Relaxed surfaces of Gd2Zr2O7 (Fd-3m)

Miller indices refer to the conventional cell with roughly a = 10.6 Å. A slab's termination, or an adsorbate's site, needn't be the most stable one. Unless it was free, the lattice is the bulk crystal's, which may come from another functional.

A (211) slab (16 Gd, 56 O and 16 Zr atoms), relaxed in r2SCAN with the first 27 atoms held:
88
Lattice="7.4758 0 0 0 18.3118 0 0 0 24.0123" pbc="T T F"
O 1.869 2.723 6.49
Zr 1.869 9.144 6.527
O 5.607 11.913 6.482
Gd 1.869 0.209 6.594
O 1.868 7.301 6.868
O 5.607 3.157 6.981
O 0.066 0.906 7.375
O 3.673 0.906 7.376
O 3.867 14.727 7.364
O 7.347 14.727 7.363
Zr 0.044 2.918 7.46
Zr 3.694 2.919 7.46
O 0.444 9.796 7.56
O 3.294 9.794 7.56
Gd 3.967 12.491 7.669
Gd 7.247 12.491 7.67
O 0.171 4.959 7.899
O 3.567 4.959 7.899
Zr 5.607 15.506 8.328
O 5.607 17.465 8.443
Zr 1.869 5.982 8.512
O 1.869 17.457 8.463
O 1.869 12.89 8.585
Gd 5.608 6.313 8.665
Gd 1.868 15.191 8.685
O 5.607 8.561 8.974
O 5.607 13.345 9.011
O 0.189 2.68 9.495
O 3.548 2.68 9.495
O 0.33 7.134 9.454
O 3.407 7.135 9.454
Gd 3.829 18.157 9.584
Gd 7.385 18.157 9.584
Zr 3.768 9.215 9.653
Zr 7.447 9.215 9.653
O 4.065 11.227 9.796
O 7.149 11.227 9.796
O 4.038 15.8 9.883
O 7.178 15.8 9.882
O 1.869 5.144 10.424
O 1.869 9.671 10.459
O 5.607 5.385 10.606
O 5.606 0.894 10.726
Zr 1.868 3.055 10.685
Gd 1.869 12.256 10.707
Zr 5.607 12.334 10.734
Gd 5.606 3.078 10.962
O 1.869 14.605 10.97
O 1.868 1.084 11.114
Gd 0.105 6.279 11.594
Gd 3.632 6.278 11.594
O 4.151 8.57 11.586
O 7.062 8.571 11.585
O 4.011 13.22 11.645
O 7.203 13.221 11.645
O 0.084 17.51 11.828
O 3.654 17.51 11.827
Zr 0.172 15.367 12.011
Zr 3.566 15.367 12.011
O 0.294 3.67 12.078
O 3.442 3.669 12.077
O 5.607 11.138 12.506
Gd 5.606 0.006 12.745
O 1.869 6.963 12.694
O 5.607 15.92 12.787
Zr 1.868 18.195 12.789
Gd 1.871 9.197 12.851
O 1.87 11.501 12.889
O 1.869 16.185 13.021
Zr 5.608 9.151 13.089
O 5.606 2.455 13.211
O 5.611 6.8 13.34
Gd 3.881 12.123 13.709
Gd 7.334 12.123 13.709
O 0.292 0.879 13.872
O 3.445 0.88 13.871
Zr 0.098 2.883 13.909
Zr 3.638 2.884 13.908
O 0.03 14.389 13.927
O 3.709 14.389 13.928
O 3.894 9.664 14.061
O 7.323 9.664 14.06
O 1.869 3.113 14.691
Gd 5.608 14.833 14.793
O 4.212 4.609 14.988
O 6.993 4.599 14.997
Zr 5.607 5.837 15.029
O 5.608 12.697 15.026

A (331) slab (20 Gd, 70 O and 20 Zr atoms), relaxed in r2SCAN with the first 44 atoms held:
110
Lattice="7.4758 0 0 3.7379 16.293 0 0 0 27.4171" pbc="T T F"
O 1.869 1.761 11.418
Zr 3.738 0.858 11.631
Zr 7.476 0.858 11.631
Gd 5.607 9.004 11.631
Zr 9.345 9.004 11.631
O 9.345 16.247 11.844
O 3.46 7.782 12.205
O 7.754 7.782 12.205
O 9.345 13.292 12.541
O 5.607 13.674 12.451
Gd 1.869 3.859 12.844
Zr 5.607 3.859 12.844
O 4.016 5.209 12.811
O 7.198 5.209 12.811
Gd 3.738 12.005 12.844
Gd 7.476 12.005 12.844
O 4.016 2.509 12.877
O 7.198 2.509 12.877
O 5.607 10.719 13.147
O 9.345 10.337 13.237
O 4.016 16.229 13.483
O 7.198 16.229 13.483
O 5.607 7.764 13.844
Zr 3.738 6.86 14.057
Zr 7.476 6.86 14.057
Zr 5.607 15.007 14.057
Gd 9.345 15.007 14.057
O 1.869 5.956 14.27
O 4.016 13.784 14.63
O 7.198 13.784 14.63
O 5.607 3.384 14.876
O 1.869 3.001 14.966
O 3.46 11.212 15.237
O 7.754 11.212 15.237
Gd 3.738 1.715 15.27
Gd 7.476 1.715 15.27
O 3.46 8.512 15.302
O 7.754 8.512 15.302
Gd 5.607 9.862 15.27
Zr 9.345 9.862 15.27
O 5.607 0.429 15.573
O 1.869 0.046 15.663
O 4.016 5.939 15.909
O 7.198 5.939 15.909
O 1.864 1.236 7.862
O 7.675 6.875 7.921
Gd 5.823 7.968 7.932
O 3.64 6.996 8.002
O 7.588 9.508 8.047
O 3.198 9.668 7.967
Zr 1.924 8.021 8.08
O 5.599 14.645 8.386
O 9.337 15.313 8.406
Gd 3.907 16.154 8.393
Gd 7.29 16.151 8.39
O 3.89 4.165 8.734
O 7.356 4.146 8.776
O 5.572 11.612 8.831
O 9.293 12.102 8.821
Gd 1.895 2.975 9.223
Zr 5.617 3.241 9.242
Zr 3.616 11.216 9.159
Zr 7.527 11.196 9.165
O 4.173 1.678 9.716
O 7.015 1.661 9.722
O 5.674 7.428 10.005
O 1.863 7.632 9.996
Gd 3.741 5.964 10.233
Gd 7.514 5.924 10.316
Zr 5.589 13.882 10.323
Gd 9.319 14.166 10.434
O 3.796 12.818 10.549
O 4.136 15.45 10.487
O 7.074 15.443 10.485
O 7.36 12.801 10.557
O 1.902 4.768 10.744
O 5.608 4.463 10.772
O 3.574 10.139 10.876
O 7.644 10.153 10.901
O 9.349 13.81 16.295
Gd 1.866 4.772 16.595
Zr 3.739 12.829 16.606
Zr 7.479 12.831 16.601
Zr 5.607 4.828 16.659
O 5.61 11.918 16.789
O 3.946 3.501 17.11
O 7.267 3.5 17.11
O 5.597 9.042 17.283
O 9.345 9.305 17.266
O 3.77 0.885 17.493
O 7.443 0.884 17.494
Gd 9.344 15.686 17.499
Gd 3.742 7.679 17.65
Gd 7.464 7.69 17.654
O 4.11 14.581 17.684
O 7.104 14.584 17.682
Zr 5.607 15.957 17.689
O 1.863 6.543 17.852
O 5.606 6.228 18.091
O 7.974 11.814 18.25
O 3.316 11.782 18.27
Zr 3.598 2.414 18.751
Zr 7.615 2.413 18.751
O 1.868 3.574 18.785
Gd 5.56 10.578 18.757
Zr 9.337 10.356 18.892
O 1.869 1.067 19.242
O 3.655 9.361 19.342
O 7.552 9.383 19.334
O 5.607 2.373 19.376

A (110) slab (12 Gd, 42 O and 12 Zr atoms), relaxed in r2SCAN with the first 26 atoms held:
66
Lattice="7.4758 0 0 0 10.5723 0 0 0 26.5936" pbc="T T F"
Gd 1.869 2.643 11.428
Zr 5.607 2.643 11.428
Zr 1.869 7.929 11.428
Gd 5.607 7.929 11.428
O 4.016 1.322 11.706
O 7.198 1.322 11.706
O 0.278 9.251 11.706
O 3.46 9.251 11.706
Zr 0 0 13.297
Zr 3.738 0 13.297
O 1.869 0.929 13.297
O 5.607 3.572 13.297
O 1.869 3.965 13.297
Gd 0 5.286 13.297
Gd 3.738 5.286 13.297
O 5.607 6.608 13.297
O 1.869 7.001 13.297
O 5.607 9.644 13.297
O 4.016 1.322 14.888
O 7.198 1.322 14.888
O 0.278 9.251 14.888
O 3.46 9.251 14.888
Gd 1.869 2.643 15.166
Zr 5.607 2.643 15.166
Zr 1.869 7.929 15.166
Gd 5.607 7.929 15.166
O 3.949 2.642 7.17
O 7.348 1.261 7.48
Zr 5.876 2.561 7.731
Gd 1.773 2.642 7.798
O 7.234 4.03 7.924
O 2 4.082 9.436
O 5.542 5.819 9.383
O 1.925 1.382 9.547
O 5.507 1.868 9.52
Zr 0.148 5.335 9.643
O 1.86 6.563 9.563
O 1.884 9.228 9.632
Gd 0.073 10.491 9.641
O 5.607 9.384 9.698
Zr 3.6 5.438 9.815
Gd 3.689 10.472 9.818
O 7.297 3.933 11.088
O 3.951 3.99 11.208
O 0.044 6.599 11.311
O 3.662 6.652 11.375
O 3.661 6.652 15.218
O 0.045 6.599 15.283
O 3.951 3.99 15.386
O 7.297 3.933 15.505
Zr 3.6 5.438 16.779
Gd 3.689 10.472 16.775
O 5.608 9.384 16.896
O 1.925 1.382 17.046
Zr 0.148 5.335 16.951
O 1.86 6.563 17.031
O 1.884 9.228 16.961
Gd 0.073 10.491 16.953
O 5.505 1.868 17.074
O 2 4.082 17.158
O 5.542 5.82 17.208
O 7.233 4.029 18.67
Gd 1.772 2.641 18.795
Zr 5.876 2.56 18.863
O 7.348 1.26 19.112
O 3.949 2.639 19.425

A (110) slab (12 Gd, 42 O and 12 Zr atoms), relaxed in r2SCAN with the first 22 atoms held:
66
Lattice="7.4758 0 0 0 10.5723 0 0 0 25.0026" pbc="T T F"
O 4.016 3.965 11.428
O 7.198 3.965 11.428
O 0.278 6.608 11.428
O 3.46 6.608 11.428
Gd 1.869 2.643 11.706
Zr 5.607 2.643 11.706
Zr 1.869 7.929 11.706
Gd 5.607 7.929 11.706
O 4.016 1.322 11.984
O 7.198 1.322 11.984
O 0.278 9.251 11.984
O 3.46 9.251 11.984
Zr 0 0 13.575
Zr 3.738 0 13.575
O 1.869 0.929 13.575
O 5.607 3.572 13.575
O 1.869 3.965 13.575
Gd 0 5.286 13.575
Gd 3.738 5.286 13.575
O 5.607 6.608 13.575
O 1.869 7.001 13.575
O 5.607 9.644 13.575
O 3.822 1.401 7.755
O 7.431 1.478 7.776
O 3.693 9.095 7.776
O 0.085 9.17 7.755
Zr 5.615 2.432 8.033
Zr 1.877 8.141 8.033
Gd 1.953 2.678 8.136
Gd 5.688 7.895 8.136
O 4.152 3.904 8.319
O 6.911 3.993 8.33
O 3.179 6.581 8.328
O 0.418 6.667 8.319
Gd 0.018 0.025 9.555
Gd 3.756 10.547 9.556
Zr 0 5.29 9.707
Zr 3.738 5.283 9.707
O 5.61 1.598 9.824
O 1.856 4.262 9.812
O 5.594 6.311 9.813
O 1.872 8.974 9.824
O 1.902 1.35 9.873
O 5.64 9.223 9.873
O 4.045 1.33 15.174
O 7.168 1.331 15.173
O 0.307 9.243 15.175
O 3.43 9.242 15.174
Gd 1.869 2.453 15.309
Gd 5.607 8.12 15.31
Zr 5.607 2.586 15.625
Zr 1.869 7.987 15.626
O 3.847 3.902 15.936
O 7.366 3.902 15.936
O 0.11 6.672 15.938
O 3.628 6.672 15.938
Gd 3.737 0 17.093
Gd 7.475 0.001 17.093
O 1.869 1.274 17.154
O 5.606 9.3 17.154
Zr 0 5.286 17.296
Zr 3.738 5.286 17.296
O 5.607 1.597 17.35
O 1.869 8.977 17.35
O 1.869 5.2 18.031
O 5.607 5.372 18.031

A (211) slab (20 Gd, 70 O and 20 Zr atoms), relaxed in r2SCAN with the first 40 atoms held:
110
Lattice="7.4758 0 0 0 18.3118 0 0 0 26.1703" pbc="T T F"
O 4.016 8.62 11.088
O 7.198 8.62 11.088
O 4.016 13.198 11.088
O 7.198 13.198 11.088
O 1.869 0.99 11.685
O 1.869 14.724 11.685
O 5.607 0.763 12.006
Zr 1.869 3.052 12.006
Gd 5.607 3.052 12.006
O 5.607 5.341 12.006
Gd 1.869 12.208 12.006
Zr 5.607 12.208 12.006
O 1.869 5.114 12.327
O 1.869 9.692 12.327
O 4.016 11.218 12.925
O 7.198 11.218 12.925
O 4.016 15.796 12.925
O 7.198 15.796 12.925
Gd 0 0 13.085
Gd 3.738 0 13.085
Zr 0 9.156 13.085
Zr 3.738 9.156 13.085
O 0.278 2.516 13.246
O 3.46 2.516 13.246
O 0.278 7.094 13.246
O 3.46 7.094 13.246
O 5.607 8.62 13.843
O 5.607 13.198 13.843
Zr 1.869 6.104 14.164
Gd 5.607 6.104 14.164
O 1.869 12.971 14.164
Gd 1.869 15.26 14.164
Zr 5.607 15.26 14.164
O 1.869 17.549 14.164
O 5.607 3.588 14.485
O 5.607 17.322 14.485
O 0.278 5.114 15.083
O 3.46 5.114 15.083
O 0.278 9.692 15.083
O 3.46 9.692 15.083
Zr 5.607 5.824 7.712
O 5.607 12.679 7.706
O 4.214 4.599 7.784
O 6.999 4.596 7.782
Gd 5.607 14.805 7.913
O 1.869 3.07 8.108
O 3.932 9.674 8.614
O 7.283 9.675 8.614
O 0.038 14.367 8.78
O 3.7 14.368 8.78
O 0.284 0.845 8.885
O 3.454 0.845 8.886
Zr 0.074 2.854 8.859
Zr 3.664 2.855 8.86
Gd 3.882 12.094 9.022
Gd 7.332 12.094 9.021
O 5.608 6.825 9.387
O 5.607 2.4 9.542
Zr 5.607 9.14 9.6
O 1.869 16.191 9.595
O 1.869 11.47 9.843
Gd 1.869 9.161 9.923
O 5.607 15.908 9.903
Zr 1.869 18.161 9.932
O 1.869 6.912 10.008
Gd 5.606 18.288 9.97
O 5.607 11.11 10.223
O 0.29 3.631 10.683
O 3.448 3.631 10.684
Zr 0.186 15.334 10.663
Zr 3.552 15.334 10.662
O 0.099 17.461 10.928
O 3.639 17.461 10.928
Gd 0.076 6.261 11.092
Gd 3.662 6.261 11.092
Zr 3.76 3.048 15.274
Zr 7.452 3.049 15.273
Gd 0.085 12.052 15.323
Gd 3.652 12.052 15.324
O 4.053 1.031 15.46
O 7.165 1.03 15.457
O 3.833 14.931 15.474
O 7.379 14.934 15.473
O 1.869 2.48 15.834
O 1.869 7.215 15.871
Gd 1.864 0.192 16.207
Gd 5.607 9.055 16.212
O 5.607 6.755 16.291
O 5.607 11.297 16.442
Zr 5.607 18.168 16.373
O 1.869 11.279 16.519
Zr 1.869 9.301 16.584
O 3.887 17.238 17.074
O 7.335 17.242 17.072
Gd 0.224 6.312 17.204
Gd 3.514 6.312 17.204
O 4.182 3.717 17.322
O 7.032 3.719 17.322
O 3.809 13.13 17.441
O 7.407 13.131 17.438
O 0.134 8.564 17.512
O 3.604 8.564 17.512
Zr 3.74 15.176 17.458
Zr 7.474 15.178 17.458
O 5.611 1.229 18.021
O 1.869 15.362 18.094
Gd 5.609 12.49 18.269
Zr 5.608 3.046 18.367
O 1.869 5.764 18.392
O 5.608 14.924 18.374
